Relaxed surfaces of SrH2Te2O8 (P21/c)

Miller indices refer to the conventional cell with roughly a = 5.0 Å, b = 15.0 Å, c = 8.4 Å, beta = 91.5°. A slab's termination, or an adsorbate's site, needn't be the most stable one. Unless it was free, the lattice is the bulk crystal's, which may come from another functional.

A (11-2) slab (32 H, 128 O, 16 Sr and 32 Te atoms), relaxed in r2SCAN:
208
Lattice="12.9607 0 0 -3.824 15.3129 0 0 0 30.2283" pbc="T T F"
H 9.972 0.239 7.529
O 5.308 2.448 8.187
O 9.348 0.132 8.262
O -0.707 4.655 8.324
O 8.24 2.908 8.411
O 11.013 2.339 8.564
H 11.745 3.827 8.591
O 5.748 10.166 8.643
O 1.731 5.388 9.128
O -0.411 7.454 9.153
Te 9.51 1.712 9.335
O 8.351 9.314 9.307
Te 6.592 2.599 9.438
Te -0.107 5.777 9.724
O 4.433 6.035 9.689
H 3.325 10.948 9.699
O -0.618 14.949 9.681
Sr 3.248 2.123 9.919
H 5.841 6.84 9.869
O 6.744 7.303 9.852
Te 6.42 9.194 9.976
O 7.747 1.212 10.143
O 6.929 4.402 10.051
O -1.959 10.147 10.094
O 2.608 8.078 10.206
O 2.496 11.161 10.168
H 3.515 8.491 10.335
O 1.833 14.047 10.274
Te 2.852 6.179 10.548
Sr 0.375 9.362 10.488
O 8.984 11.96 10.548
H 9.868 12.366 10.49
O 4.536 12.997 10.589
H 6.235 4.622 10.72
Sr 9.087 5.67 10.658
O 10.222 0.61 10.846
Te 9.327 10.042 10.776
O 5.476 2.272 10.881
O 9.598 3.05 10.875
O 11.577 5.286 10.95
O 4.934 9.013 11.07
Te 0.01 13.977 11.078
O 3.003 4.321 11.328
O 1.022 6.252 11.323
Te 2.878 12.736 11.265
O 7.402 10.107 11.423
Sr 6.874 13.435 11.358
O 9.438 8.142 11.503
H -2.922 14.243 11.48
O 12.262 2.253 11.637
O 9.146 14.692 11.568
O -1.579 13.283 11.73
O 1.921 1.327 11.934
O 0.945 12.414 11.852
Te 10.383 1.966 12.277
O 5.576 4.898 12.307
O 4.173 0.011 12.385
O 3.451 6.561 12.404
H 3.3 0.503 12.461
O -1.006 8.564 12.521
Te 0.285 0.946 12.667
O 9.833 10.325 12.677
O 3.017 14.131 12.716
O 3.41 11.653 12.824
O 8.195 5.523 12.886
O 1.529 9.318 12.916
H 6.767 10.322 12.869
Sr 6.442 1.419 13.001
Te 3.743 4.731 13.087
H 0.295 11.542 13.193
O 11.395 0.625 13.329
O 8.925 1.554 13.298
O 4.268 2.897 13.328
O 10.766 3.55 13.306
Te 10.105 8.474 13.302
Sr 4.08 8.893 13.401
Sr -0.173 5.063 13.457
O 10.521 6.596 13.527
O 6.291 7.419 13.509
O 5.529 13.301 13.537
H 9.645 6.13 13.583
O 6.131 10.457 13.624
H 7.168 7.888 13.677
O 8.045 12.474 13.685
Te 6.608 5.553 13.801
O -0.346 11.117 13.813
H 3.593 2.421 13.873
H 10.074 3.689 13.999
Te 0.066 9.234 14.007
O 0.444 2.274 14.133
O 2.259 4.615 14.129
Te 3.657 13.058 14.2
O -2.925 15.118 14.163
O 8.573 8.41 14.3
Sr -2.427 12.546 14.31
O 6.871 3.668 14.452
O 4.795 5.429 14.6
O 0.343 7.361 14.623
Te 6.549 12.028 14.637
O -1.762 9.149 14.782
H 0.686 13.468 14.788
O 2.96 1.403 14.934
O 2.084 12.676 15.045
O -0.208 13.872 15.001
O 5.564 0.538 15.183
O 4.032 14.655 15.227
O 4.688 11.811 15.294
O 9.41 4.065 15.446
H 3.138 15.059 15.44
Te 1.099 1.186 15.591
O 7.305 5.853 15.606
O 2.853 7.785 15.628
O 0.777 9.546 15.776
Sr 10.075 0.668 15.918
O -0.925 4.804 15.929
Te 3.991 0.156 16.028
O 5.389 8.599 16.1
O 7.204 10.94 16.095
O 6.749 13.409 16.065
Te 7.582 3.98 16.221
H 10.535 9.525 16.23
O 7.994 2.097 16.416
Te 1.04 7.661 16.427
H 4.055 10.793 16.356
O 12.563 0.74 16.543
O 1.517 2.757 16.604
H 0.481 5.326 16.552
H 10.964 7.084 16.645
O 1.357 5.795 16.719
O 10.087 6.618 16.701
O -1.705 15.226 16.691
Sr 3.568 4.321 16.827
Sr 7.821 8.151 16.771
Te 10.503 4.74 16.927
O 9.843 9.664 16.922
O 3.381 10.317 16.901
O -1.277 11.66 16.931
O 9.213 12.589 16.9
H 7.353 1.672 17.036
Te 3.905 8.483 17.141
Sr 1.207 11.795 17.227
O 6.119 3.896 17.312
O -0.546 7.691 17.342
O 4.238 1.561 17.405
H 0.881 2.892 17.36
O 0.807 14.395 17.512
O 10.776 2.889 17.551
Te 7.363 12.268 17.561
O 8.654 4.65 17.708
O 4.197 6.653 17.825
H 4.348 12.711 17.767
O 3.475 13.203 17.843
O 2.072 8.316 17.921
Te -2.735 11.248 17.952
O 5.727 11.887 18.295
O 6.703 0.8 18.376
O 5.403 15.244 18.499
O 8.347 10.961 18.592
O 11.171 5.072 18.726
O 7.639 13.835 18.661
H 6.746 14.284 18.748
O 0.246 3.107 18.806
O 6.626 6.962 18.905
O 4.645 8.893 18.901
Sr -3.05 15.092 18.871
Te 4.77 0.478 18.964
O 2.714 4.201 19.158
Te 3.814 14.55 19.15
O 9.032 7.928 19.279
O 2.172 10.942 19.348
O -1.95 10.164 19.354
O -2.574 12.604 19.382
Te 11.281 3.172 19.453
H 1.413 8.592 19.508
O 3.112 0.217 19.639
Sr -1.439 7.544 19.57
H 10.74 0.848 19.738
O 11.625 1.254 19.68
Sr 7.273 3.852 19.74
Te 4.796 7.035 19.68
H 4.133 4.723 19.894
O 5.041 5.136 20.022
O 1.991 14.48 19.954
O 5.152 2.053 20.061
O 9.607 3.067 20.135
O -0.099 12.002 20.085
O 0.719 8.812 20.178
Te 1.228 4.02 20.252
Sr 4.4 11.091 20.309
O 0.905 5.911 20.376
H 1.807 6.374 20.36
H 4.323 2.266 20.529
O 3.215 7.179 20.539
Te 7.755 7.437 20.504
O 4.442 13.578 20.547
Te 1.056 10.615 20.79
O -0.702 3.9 20.921
Te -1.861 11.502 20.893
O 8.059 5.76 21.076
O 5.917 7.826 21.1
O 1.9 3.048 21.586
H 8.864 9.387 21.638
O 9.596 10.875 21.664
O -0.592 10.306 21.817
O 8.355 8.559 21.904
O 2.34 10.766 22.042
O -1.7 13.082 21.966
H -2.324 12.975 22.699

A (130) slab (24 H, 96 O, 12 Sr and 24 Te atoms), relaxed in r2SCAN with the first 62 atoms held:
156
Lattice="8.4307 0 0 0.3952 21.2519 0 0 0 26.0439" pbc="T T F"
O 1.454 4.439 11.021
O 2.642 20.793 11.026
H 3.862 15.594 11.15
O 2.103 13.396 11.196
O 5.843 17.479 11.242
O 3.246 10.922 11.26
O 6.987 15.004 11.306
H 5.228 12.806 11.352
O 7.24 2.709 11.481
O 6.447 7.607 11.476
H 7.813 1.901 11.629
O 3.831 6.267 11.674
Te 7.601 16.809 11.892
H 4.444 17.794 12.005
Te 5.573 5.978 12.095
O 8.323 0.415 12.221
O 2.508 1.739 12.217
O 5.801 12.651 12.159
O 0.911 16.386 12.177
O 3.528 18.134 12.169
O 5.197 4.105 12.547
O 2.232 8.651 12.529
Sr 6.922 10.252 12.511
O 1.113 11.122 12.48
O 4.372 14.989 12.63
O 7.743 18.582 12.622
Sr 6.383 20.761 12.627
Te 1.597 0.11 12.816
O 7.33 5.322 12.758
Te 6.076 14.391 12.93
H 8.66 18.744 12.963
H 0.298 6.082 13.081
Te 2.882 10.435 13.114
Te 6.966 3.464 13.228
O 1.628 19.504 13.285
Sr 2.575 4.065 13.417
O 1.214 6.244 13.422
O 4.586 9.837 13.414
Sr 2.036 14.574 13.533
O 6.726 16.175 13.515
O 3.761 20.721 13.497
O 7.844 13.704 13.564
O 6.055 1.835 13.826
O 0.239 3.159 13.823
O 5.43 6.692 13.875
O 8.046 8.44 13.867
O 3.157 12.175 13.885
Te 3.385 18.848 13.949
H 4.513 7.032 14.039
Te 1.357 8.017 14.152
H 0.749 1.673 14.415
O 5.127 18.559 14.37
O 1.322 0.865 14.563
O 2.511 17.219 14.568
O 1.971 9.822 14.738
H 3.73 12.02 14.691
O 3.115 7.347 14.802
O 6.855 11.43 14.848
O 5.711 13.905 14.784
H 5.096 9.232 14.894
O 6.315 4.033 15.018
O 7.504 20.387 15.023
O 6.195 10.566 7.359
O 5.947 0.183 7.542
O 6.939 18.68 7.815
O 7.384 6.198 7.941
H 8.005 5.436 8.05
H 4.236 0.17 8.379
O 2.555 5.199 8.47
O 0.83 19.957 8.512
Te 7.528 20.482 8.522
O 3.311 0.414 8.609
O 8.5 3.811 8.553
O 3.699 9.463 8.558
Te 5.517 9.497 8.617
O 1.404 14.793 8.628
O 6.069 16.133 8.62
H 5.141 15.849 8.664
O 5.342 7.55 8.958
O 2.301 12.221 8.999
Sr 7.349 13.946 9.039
O 4.383 18.28 9.096
O 7.396 8.853 9.179
O 4.574 13.762 9.209
Sr 6.158 2.911 9.298
Te 1.757 3.784 9.274
Te 6.142 17.946 9.373
O 7.514 0.848 9.519
Te 2.804 14.08 9.538
H 0.051 1.015 9.607
Te 7.107 6.996 9.646
H 0.333 9.597 9.58
O 1.424 1.877 9.711
O 3.55 3.035 9.775
Sr 2.722 7.483 9.787
O 1.246 9.753 9.957
O 7.97 17.309 10.022
Sr 2.147 18.292 9.983
O 6.641 19.756 10.08
Te 3.136 1.165 10.35
O 6.197 5.366 10.306
O 0.38 6.693 10.275
O 5.595 10.414 10.319
O 8.174 12.046 10.328
O 3.227 15.773 10.391
H 4.651 10.616 10.553
Te 1.48 11.537 10.584
O 4.879 0.978 10.853
H 0.904 5.279 10.888
O 3.684 2.596 15.191
H 8.054 19.547 15.156
Te 7.477 13.289 15.46
H 4.307 14.21 15.491
Te 5.427 2.409 15.694
O 5.73 9.053 15.653
O 0.784 12.78 15.715
O 3.363 14.412 15.725
O 2.76 19.46 15.738
O 8.577 18.133 15.769
O 2.317 5.07 15.964
O 0.988 7.517 16.021
Sr 6.81 6.534 16.061
O 7.712 15.073 16.087
O 5.013 0.539 16.269
O 7.138 1.698 16.333
Sr 6.236 17.343 16.257
H 0.081 2.559 16.437
Te 1.851 17.83 16.398
O 1.048 2.726 16.525
Te 6.153 10.746 16.506
H 8.625 15.229 16.464
Sr 2.405 0.663 16.746
Te 2.816 6.88 16.671
O 4.383 11.064 16.835
Te 7.2 21.042 16.77
O 4.575 6.546 16.948
O 1.562 15.973 16.864
Sr 1.609 10.88 17.005
O 6.657 12.605 17.045
O 3.615 17.276 17.086
O 5.251 3.16 17.434
O 2.889 8.693 17.424
H 3.816 8.977 17.38
O 7.554 10.033 17.416
Te 3.441 15.329 17.427
Te 1.43 4.344 17.522
O 8.128 4.869 17.531
O 5.258 15.363 17.486
O 0.457 21.015 17.49
O 6.403 19.628 17.574
H 4.326 3.404 17.665
H 0.953 19.39 17.994
O 1.574 18.628 18.103
O 2.019 6.146 18.229
O 2.615 3.391 18.502
O 2.763 14.26 18.685

A (102) slab (32 H, 128 O, 16 Sr and 32 Te atoms), relaxed in r2SCAN with the first 88 atoms held:
208
Lattice="13.2991 0 0 0 14.959 0 0 0 27.8844" pbc="T T F"
Sr 4.601 1.884 11.775
Sr 11.251 5.596 11.775
O 5.663 10.901 11.769
O 12.313 11.538 11.769
O 5.198 7.925 11.854
O 11.847 14.513 11.854
H 1.59 0.909 11.963
H 8.24 6.571 11.963
Te 11.143 1.326 12.1
Te 4.494 6.153 12.1
Te 11.655 9.771 12.148
Te 5.005 12.667 12.148
O 10.07 2.998 12.167
H 0.482 3.065 12.15
H 7.132 4.414 12.15
O 3.421 4.481 12.167
O 10.596 8.084 12.252
O 3.946 14.354 12.252
O 9.353 0.605 12.443
O 2.703 6.875 12.443
Te 8.294 2.292 12.546
Te 1.644 5.188 12.546
H 6.167 10.545 12.544
O 9.878 10.478 12.527
H 12.817 11.894 12.544
O 3.229 11.961 12.527
Te 8.806 8.806 12.595
Te 2.156 13.633 12.595
H 5.059 8.388 12.731
H 11.709 14.05 12.731
O 1.452 0.446 12.84
O 8.101 7.034 12.84
O 0.986 3.421 12.926
O 7.636 4.058 12.926
Sr 2.048 9.363 12.92
Sr 8.698 13.075 12.92
O 6.8 1.294 13.341
O 0.151 6.185 13.341
O 7.319 9.781 13.398
O 0.669 12.658 13.398
O 11.776 1.535 13.805
O 5.127 5.945 13.805
O 12.415 9.675 13.794
O 5.765 12.763 13.794
O 3.64 2.196 14.091
O 10.29 5.283 14.091
O 4.279 9.014 14.08
O 10.928 13.424 14.08
O 8.736 2.301 14.486
O 2.087 5.178 14.486
O 9.255 8.774 14.544
O 2.605 13.665 14.544
Sr 0.708 1.884 14.964
Sr 7.357 5.596 14.964
O 1.304 7.925 15.044
O 1.769 10.901 14.959
O 8.419 11.538 14.959
O 7.954 14.513 15.044
H 10.996 0.909 15.153
H 4.346 6.571 15.153
Te 7.249 1.326 15.29
H 9.887 3.065 15.34
H 3.238 4.414 15.34
Te 0.6 6.153 15.29
Te 7.761 9.771 15.338
Te 1.112 12.667 15.338
O 6.176 2.998 15.357
O 12.826 4.481 15.357
O 6.702 8.084 15.442
O 0.052 14.354 15.442
O 5.459 0.605 15.632
O 12.109 6.875 15.632
Te 4.4 2.292 15.736
Te 11.049 5.188 15.736
H 2.274 10.545 15.734
O 5.985 10.478 15.717
H 8.923 11.894 15.734
O 12.634 11.961 15.717
Te 4.912 8.806 15.785
Te 11.561 13.633 15.785
H 1.165 8.388 15.921
H 7.815 14.05 15.921
O 10.857 0.446 16.03
O 4.207 7.034 16.03
O 10.392 3.421 16.116
O 3.742 4.058 16.116
Sr 11.454 9.363 16.11
Sr 4.804 13.075 16.11
O 12.013 9.153 7.709
O 5.363 13.285 7.709
O 11.002 2.149 7.787
O 4.352 5.331 7.787
O 2.87 2.431 7.965
O 9.519 5.049 7.965
H 10.056 10.541 7.967
H 3.406 11.897 7.967
O 3.809 9.228 8.197
O 9.14 10.754 8.232
O 2.49 11.685 8.232
O 10.458 13.211 8.197
Sr 8.601 1.727 8.746
Sr 1.951 5.752 8.746
O 9.088 7.679 8.696
O 2.438 14.76 8.696
H 4.799 0.476 8.816
O 0.453 3.102 8.827
O 7.102 4.378 8.827
H 11.449 7.003 8.816
H 4.083 3.087 8.917
H 10.732 4.392 8.917
O 1.26 8.263 8.905
O 7.909 14.175 8.905
Te 1.72 1.535 9.038
Te 8.37 5.945 9.038
Te 2.359 9.948 9.039
Te 9.008 12.491 9.039
O 13.222 0.703 9.09
O 6.573 6.776 9.09
Te 12.026 2.326 9.272
Te 5.376 5.154 9.272
Te 12.704 8.953 9.348
O 0.522 10.611 9.322
O 7.171 11.827 9.322
Te 6.054 13.485 9.348
O 5.443 0.406 9.545
O 12.093 7.074 9.545
H 8.877 8.26 9.479
H 2.227 14.179 9.479
O 4.685 3.385 9.66
O 11.334 4.095 9.66
Sr 5.856 9.379 9.793
Sr 12.505 13.059 9.793
O 10.647 1.222 10.185
O 3.997 6.257 10.185
O 11.212 9.848 10.232
O 4.562 12.591 10.232
O 2.959 9.868 10.737
O 9.608 12.57 10.737
O 2.249 1.768 10.763
O 8.899 5.711 10.763
O 7.552 2.192 10.885
O 0.903 5.287 10.885
O 8.129 8.954 10.898
O 1.479 13.485 10.898
O 12.565 2.343 11.218
O 5.916 5.136 11.218
O 13.185 8.802 11.311
O 6.535 13.637 11.311
O 2.87 1.322 16.574
O 9.519 6.157 16.574
O 3.49 9.823 16.666
O 10.139 12.616 16.666
O 7.926 1.474 16.986
O 1.277 6.005 16.986
O 8.502 9.672 16.999
O 1.853 12.766 16.999
O 13.096 2.389 17.147
O 6.447 5.091 17.147
O 0.506 9.248 17.121
O 7.156 13.191 17.121
O 4.843 2.368 17.652
O 11.493 5.111 17.652
O 5.408 8.702 17.699
O 12.058 13.737 17.699
Sr 10.199 1.9 18.091
Sr 3.55 5.58 18.091
O 11.37 10.864 18.225
O 4.72 11.574 18.225
O 10.612 7.885 18.34
O 3.962 14.553 18.34
H 7.178 0.78 18.405
H 0.529 6.699 18.405
Te 3.351 1.474 18.537
Te 10 6.006 18.537
O 2.234 3.132 18.563
O 8.884 4.348 18.563
Te 4.029 9.805 18.613
Te 10.679 12.633 18.613
Te 0.397 2.468 18.846
Te 7.047 5.011 18.846
O 2.833 8.183 18.794
Te 1.036 9.014 18.847
Te 7.685 13.424 18.847
O 9.482 14.256 18.794
O 1.496 0.784 18.98
O 8.146 6.696 18.98
H 11.972 10.567 18.968
H 5.323 11.872 18.968
H 11.255 7.956 19.069
Sr 7.454 9.207 19.138
O 2.303 10.581 19.058
O 8.953 11.857 19.058
Sr 0.804 13.232 19.138
H 4.606 14.483 19.069
O 6.967 0.199 19.189
O 0.317 7.28 19.189
O 12.246 1.748 19.687
O 6.915 3.274 19.653
O 0.266 4.205 19.653
O 5.596 5.731 19.687
H 5.999 3.062 19.917
H 12.649 4.418 19.917
O 13.185 9.91 19.919
O 6.535 12.528 19.919
O 5.053 9.628 20.097
O 11.703 12.81 20.097
O 4.042 1.674 20.175
O 10.691 5.806 20.175

A (111) slab (24 H, 96 O, 12 Sr and 24 Te atoms), relaxed in r2SCAN:
156
Lattice="9.9315 0 0 2.663 15.5569 0 0 0 28.0008" pbc="T T F"
O 1.055 3.788 7.692
O 5.261 5.819 7.73
Te 6.432 7.592 7.742
O 0.9 0.987 7.76
O 2.328 6.67 8.011
O 6.601 9.573 8.058
H 0.955 0.229 8.412
H 2.592 4.21 8.41
O 7.477 12.245 8.521
O 8.378 14.905 8.546
H 7.358 9.769 8.634
H 8.412 11.886 8.574
Te 0.432 2.511 8.798
O 9.897 11.262 8.789
Te 3.852 6.232 8.903
O 4.831 7.969 8.872
O 7.705 7.07 8.984
O 3.311 4.363 9.074
O 6.193 3.064 9.177
O 8.684 1.549 9.25
O 9.135 3.94 9.539
Sr 10.24 6.404 9.521
Sr 10.688 14.666 9.548
Te 7.357 13.815 9.579
O 2.466 9.984 9.651
O 3.406 14.727 9.677
O 5.607 13.005 10.003
Sr 4.988 10.194 10.102
O 1.522 2.294 10.243
O 6.239 15.386 10.234
Te 7.633 2.938 10.252
Te 10.724 10.762 10.308
O 5.073 5.743 10.499
O 2.886 6.863 10.545
O 9.98 8.909 10.487
H 7.619 7.321 10.63
O 7.332 9.94 10.583
O 11.411 12.535 10.567
Sr 4.064 2.509 10.665
H 6.387 4.96 10.824
O 8.463 13.552 10.994
Te 4.673 14.459 10.972
O 6.653 1.514 11.246
O 2.419 10.128 11.223
H 2.244 12.588 11.197
O 7.141 4.485 11.288
H 1.31 1.168 11.351
O 7.936 7.432 11.585
Te 8.522 9.271 11.762
O 8.798 2.524 11.853
O 9.572 10.966 11.855
O 3.602 13.108 11.902
O 1.513 0.441 12.017
O 10.179 5.559 11.958
Te 4.072 6.388 12.016
O 11.021 15.176 11.951
O 3.081 4.632 12.059
O 4.657 8.234 12.057
H 10.199 3.075 12.509
O 5.213 11.123 12.498
O 5.807 13.973 12.571
H 11.154 14.456 12.649
Te 7.76 1.211 12.857
H 4.896 8.412 13.007
H 5.951 10.653 12.96
Te 1.549 5.071 13.146
O 3.96 1.94 13.209
O 0.988 3.229 13.172
O 2.528 6.792 13.212
O 5.291 5.833 13.272
O 7.378 9.844 13.252
Sr 7.831 5.541 13.388
O 9.554 8.686 13.355
Te 4.69 12.671 13.511
Sr 8.343 13.222 13.46
O 6.224 0.233 13.593
O 6.773 2.688 13.759
O 10.889 13.357 13.786
O 8.974 1.027 14.215
O 3.159 11.696 14.242
O 3.707 14.151 14.408
Sr 1.589 1.162 14.541
Te 5.242 1.713 14.49
O 10.309 5.698 14.646
Sr 2.1 8.843 14.613
O 2.554 4.54 14.749
O 4.641 8.551 14.728
O 7.403 7.592 14.788
O 8.944 11.155 14.829
O 5.971 12.444 14.792
Te 8.382 9.313 14.855
H 3.98 3.731 15.041
H 5.035 5.972 14.994
Te 12.103 13.173 15.143
O 4.124 0.411 15.429
H 11.372 15.485 15.352
O 4.718 3.261 15.503
H 9.664 11.309 15.492
O 5.275 6.151 15.944
O 6.851 9.752 15.942
Te 5.86 7.996 15.985
O 9.684 8.826 16.042
O 8.419 13.943 15.983
O 11.505 14.765 16.05
O 6.329 1.276 16.099
O 10.291 3.419 16.146
O 11.065 11.86 16.148
Te 1.409 5.113 16.239
O 1.996 6.952 16.416
H 8.621 13.217 16.65
O 2.79 9.899 16.713
H 7.688 1.796 16.804
O 7.513 4.256 16.777
O 3.278 12.87 16.755
O 1.469 0.832 17.007
Te 7.922 15.482 17.029
H 3.545 9.424 17.177
Sr 5.868 11.875 17.336
O 8.452 1.849 17.434
O 2.6 4.444 17.418
H 2.312 7.063 17.37
O 9.883 5.475 17.514
O 7.046 7.521 17.456
O 4.859 8.641 17.502
Te 9.139 3.622 17.693
Te 2.299 11.446 17.749
O 8.409 12.09 17.758
O 6.355 14.555 17.767
Sr 4.943 4.19 17.899
O 4.324 1.379 17.998
O 7.466 4.4 18.35
O 9.188 15.214 18.324
Te 2.574 0.569 18.422
Sr 9.623 7.98 18.48
O 10.728 10.444 18.461
Sr 11.838 15.275 18.452
O 3.738 11.32 18.823
O 11.179 12.836 18.751
O 6.62 10.021 18.927
O 2.227 7.314 19.017
O 5.1 6.415 19.129
Te 6.079 8.152 19.097
O 9.967 3.122 19.211
Te 9.5 11.873 19.202
H 1.52 2.498 19.427
H 2.573 4.616 19.366
O 2.455 2.14 19.479
O 4.217 15.036 19.455
H 7.34 10.174 19.591
H 8.977 14.155 19.589
O 3.331 4.811 19.943
O 7.604 7.714 19.99
O 9.032 13.397 20.24
Te 3.5 6.792 20.259
O 4.671 8.565 20.271
O 8.876 10.596 20.308

A (111) slab (40 H, 160 O, 20 Sr and 40 Te atoms), relaxed in r2SCAN:
260
Lattice="9.9315 0 0 2.663 15.5569 0 0 0 36.2154" pbc="T T F"
O 1.103 3.773 7.663
O 5.321 5.833 7.706
Te 6.508 7.583 7.729
O 0.975 0.975 7.764
O 2.379 6.704 7.955
O 6.68 9.578 8.039
H 0.994 0.22 8.416
H 2.627 4.24 8.363
H 7.503 9.784 8.506
O 8.344 14.876 8.546
H 8.453 11.855 8.726
O 7.514 12.19 8.669
Te 0.487 2.506 8.785
O 4.882 8.001 8.814
Te 3.897 6.262 8.858
O 9.957 11.148 8.927
O 3.355 4.392 9.019
O 7.761 7.068 8.988
O 8.739 1.553 9.219
O 6.258 3.087 9.153
O 9.19 3.942 9.523
Sr 10.268 6.426 9.497
Te 7.348 13.822 9.636
Sr 10.671 14.697 9.607
O 3.404 14.727 9.713
Sr 5.103 10.244 10.026
O 5.598 13.015 10.049
O 1.574 2.296 10.234
Te 7.691 2.943 10.235
O 2.535 9.991 10.181
O 6.235 15.393 10.278
O 5.124 5.779 10.466
O 2.924 6.883 10.485
Te 10.693 10.761 10.526
Sr 4.109 2.534 10.574
O 9.985 8.892 10.671
O 7.317 9.85 10.651
O 11.344 12.556 10.703
H 6.454 4.958 10.834
H 7.599 7.26 10.797
O 8.476 13.61 11.04
Te 4.659 14.483 11.023
O 6.738 1.453 11.163
O 7.183 4.463 11.309
H 2.19 12.634 11.315
H 1.337 1.196 11.402
O 7.922 7.375 11.732
O 2.236 10.208 11.707
O 8.844 2.506 11.839
O 10.244 5.542 11.841
Te 8.473 9.222 11.876
O 3.14 4.657 12.013
Te 4.104 6.422 11.967
O 4.677 8.274 11.982
O 9.429 10.985 11.97
O 3.568 13.154 11.967
O 11.097 15.154 11.985
O 1.494 0.46 12.067
H 10.257 3.086 12.479
O 5.17 11.145 12.519
O 5.789 13.976 12.616
H 11.181 14.445 12.711
Te 7.787 1.195 12.826
H 4.928 8.465 12.92
O 3.958 1.958 13.043
H 5.877 10.651 13.001
O 1.045 3.249 13.139
Te 1.583 5.099 13.064
O 2.552 6.833 13.132
O 5.294 5.891 13.264
O 7.301 9.788 13.347
O 6.219 0.223 13.516
O 9.52 8.708 13.476
Sr 8.324 13.216 13.486
O 6.744 2.678 13.628
Sr 7.763 5.364 13.589
Te 4.654 12.684 13.557
O 10.879 13.437 13.859
O 8.934 1.06 14.246
Te 5.208 1.718 14.338
O 3.108 11.735 14.297
Sr 2.131 8.973 14.442
O 10.363 5.719 14.534
O 3.705 14.172 14.51
Sr 1.491 1.217 14.634
O 2.623 4.601 14.692
O 4.613 8.634 14.674
O 5.931 12.432 14.836
H 3.96 3.759 14.91
H 4.995 6.014 14.903
O 7.356 7.573 14.899
O 8.824 11.168 14.922
Te 8.325 9.312 14.955
O 4.059 0.408 15.248
Te 12.082 13.227 15.224
O 4.691 3.259 15.36
H 11.34 15.492 15.512
H 9.568 11.347 15.552
O 7.612 4.358 15.942
O 5.17 6.189 15.878
O 6.243 1.294 15.991
Te 5.761 8.016 15.955
O 6.768 9.732 16.049
O 8.369 13.971 15.984
O 10.429 3.487 16.086
Te 1.491 5.208 16.147
O 10.946 11.941 16.148
O 2.096 7.035 16.196
O 9.587 8.837 16.171
O 11.513 14.788 16.199
H 7.646 1.864 16.601
O 2.552 9.946 16.749
H 8.543 13.288 16.704
O 3.232 12.76 16.838
Te 7.773 15.554 16.896
O 1.314 0.807 17.138
O 8.37 2.049 17.25
Te 8.87 3.907 17.171
O 9.842 5.652 17.217
H 2.243 7.238 17.171
H 3.282 9.444 17.2
O 2.648 4.619 17.44
O 4.618 8.603 17.423
Sr 5.799 12.01 17.397
O 6.813 7.5 17.578
O 6.194 14.598 17.562
O 4.114 1.482 17.747
Sr 5.15 4.192 17.69
Te 2.056 11.491 17.778
O 8.271 12.235 17.911
O 8.929 15.36 18.304
Te 2.55 0.547 18.437
Sr 9.387 7.847 18.525
O 10.423 10.557 18.469
O 7.724 4.539 18.637
O 11.006 12.997 18.653
Sr 8.738 0.028 18.818
O 9.919 3.436 18.792
O 1.957 7.419 18.775
H 1.324 2.594 19.016
H 2.362 4.801 19.045
O 4.695 6.387 18.998
Te 5.667 8.132 19.045
O 6.167 9.99 18.966
O 3.291 11.231 19.077
Te 9.427 12.041 19.319
O 4.037 14.835 19.377
O 2.054 2.093 19.467
H 8.657 14.307 19.512
H 6.891 10.174 19.615
O 4.951 3.202 20.044
O 2.509 5.004 20.019
O 5.687 12.807 20.017
O 3.591 0.098 20.068
Te 3.115 6.831 20.068
O 4.109 8.551 20.13
O 7.769 2.307 20.166
O 8.294 10.745 20.224
O 8.831 13.624 20.232
Te 8.776 4.023 20.26
O 9.367 5.85 20.337
O 6.925 7.68 20.274
H 4.969 0.692 20.663
H 5.86 12.104 20.704
O 9.846 8.78 20.856
O 10.478 11.631 20.967
Te 5.118 14.368 20.991
O 5.713 0.871 21.293
Te 6.212 2.727 21.261
O 7.181 4.466 21.316
H 9.542 6.025 21.312
H 10.578 8.279 21.305
O 11.269 15.163 21.38
O 9.925 3.405 21.542
O 1.982 7.438 21.523
Sr 3.115 10.821 21.581
O 4.174 6.32 21.682
O 3.564 13.423 21.706
Sr 2.474 3.066 21.774
O 1.498 0.303 21.919
Te 9.33 10.321 21.878
O 5.604 10.978 21.97
O 6.321 14.158 22.356
Sr 6.775 6.674 22.627
O 7.793 9.361 22.588
O 5.017 3.33 22.739
O 8.318 11.816 22.699
Sr 8.876 14.379 22.729
Te 2.614 14.911 22.658
O 7.236 2.251 22.868
O 9.243 6.148 22.951
O 2.054 5.205 23.083
O 3.561 8.79 23.076
H 8.66 1.387 23.214
Te 3.022 6.94 23.151
O 10.579 10.081 23.173
H 9.609 3.574 23.296
Te 6.75 10.843 23.39
H 6.019 13.15 23.505
O 11.411 13.62 23.599
O 9.367 0.894 23.697
H 4.28 8.953 23.737
O 3.111 11.578 24.149
O 5.108 1.053 24.245
O 9.86 3.764 24.234
Te 10.433 5.616 24.249
O 1.465 7.381 24.202
O 6.103 12.441 24.23
O 3.701 14.441 24.248
Te 6.064 2.817 24.339
O 4.293 6.496 24.374
O 5.693 9.532 24.376
O 2.369 1.831 24.509
O 6.615 4.663 24.484
H 3.268 10.842 24.814
O 7.354 7.575 24.907
H 5.078 14.961 24.9
O 7.799 10.586 25.052
Te 2.61 13.113 25.193
O 8.724 13.985 25.175
H 6.938 4.779 25.419
H 8.083 7.081 25.382
O 4.552 3.146 25.544
O 5.856 15.04 25.512
O 7.22 2.188 25.564
Sr 10.428 9.505 25.641
Te 3.844 1.278 25.689
O 1.682 5.156 25.73
O 9.413 6.26 25.749
O 10.965 12.202 25.937
O 2.07 2.048 26.034
Te 6.846 9.095 25.98
O 3.032 9.742 25.982
Sr 9.434 1.794 26.19
O 11.602 14.58 26.166
O 3.864 12.868 26.503
Sr 6.529 12.898 26.608
Te 9.852 13.773 26.58
Sr 4.269 5.613 26.719
O 5.347 8.096 26.693
O 5.798 10.486 26.997
O 8.279 8.952 27.062
O 6.776 4.97 27.227
O 11.182 7.646 27.197
O 4.58 0.89 27.289
O 9.655 4.038 27.402
Te 10.64 5.776 27.357
Te 4.119 9.532 27.43
H 6.084 0.184 27.489
O 9.687 15.405 27.546
H 7.034 2.254 27.709
O 8.856 12.719 27.669
H 3.612 11.819 27.8
H 1.978 7.799 27.852
O 7.857 2.46 28.176
O 2.226 5.335 28.261
Te 8.029 4.456 28.486
O 9.216 6.205 28.509
O 3.63 11.064 28.452
O 3.502 8.266 28.552
